Relaxed structures: monolayer BiOBr on Nb2CS2

The learned potential PET-MAD placed the sheet on the contact. DFT then relaxed the sheet and the contact's outer planes.

The sheet on a slab of the contact (Bi6Br6C10Nb20O6S20), relaxed in r2SCAN+rVV10:
68
Lattice="3.8985 3.8985 0 -7.7969 3.8985 0 0 0 37.7475" pbc="T T F"
S 1.3 1.3 7.212
S -4.158 2.859 7.212
S -1.04 3.639 7.212
S 2.079 4.418 7.212
S -3.379 5.978 7.212
Nb 0 0 8.849
Nb -2.339 2.339 8.849
Nb 0.78 3.119 8.849
Nb -4.678 4.678 8.849
Nb -1.559 5.458 8.849
C -0.52 1.819 10.047
C 2.599 2.599 10.047
C -5.978 3.379 10.047
C -2.859 4.158 10.047
C 0.26 4.938 10.047
Nb 1.3 1.3 11.247
Nb -4.158 2.859 11.247
Nb -1.04 3.639 11.247
Nb 2.079 4.418 11.247
Nb -3.379 5.978 11.247
S 0 0 12.883
S -2.339 2.339 12.883
S 0.78 3.119 12.883
S -4.678 4.678 12.883
S -1.559 5.458 12.883
S 1.3 1.3 15.915
S -4.158 2.859 15.915
S -1.04 3.639 15.915
S 2.079 4.418 15.915
S -3.379 5.978 15.915
Nb -2.355 2.326 17.55
Nb 0.764 3.105 17.55
Nb 3.882 3.885 17.55
Nb -4.694 4.665 17.55
Nb -1.575 5.444 17.55
C -5.997 3.359 18.75
C -2.877 4.14 18.749
C 0.24 4.92 18.749
C -0.54 1.8 18.75
C 2.579 2.579 18.75
Nb -4.179 2.837 19.947
Nb -1.061 3.616 19.948
Nb 2.055 4.394 19.949
Nb -6.521 5.172 19.949
Nb -3.401 5.952 19.949
S -2.375 2.306 21.584
S 0.74 3.077 21.584
S 3.854 3.858 21.582
S -4.718 4.642 21.585
S -1.592 5.425 21.583
Br -6.694 4.646 24.845
Br -2.822 4.62 24.841
Br 1.087 4.633 24.843
Bi -4.759 2.683 26.425
Bi -0.862 2.682 26.426
Bi -4.763 6.578 26.426
O -0.861 0.736 27.678
O -2.813 2.682 27.677
O 1.09 2.683 27.677
O -4.76 4.632 27.677
O -0.863 4.629 27.678
O -2.811 6.58 27.679
Bi -6.71 4.63 28.93
Bi -2.81 4.632 28.93
Bi 1.088 4.631 28.93
Br -4.761 2.681 30.522
Br -0.862 2.682 30.522
Br -4.76 6.581 30.522
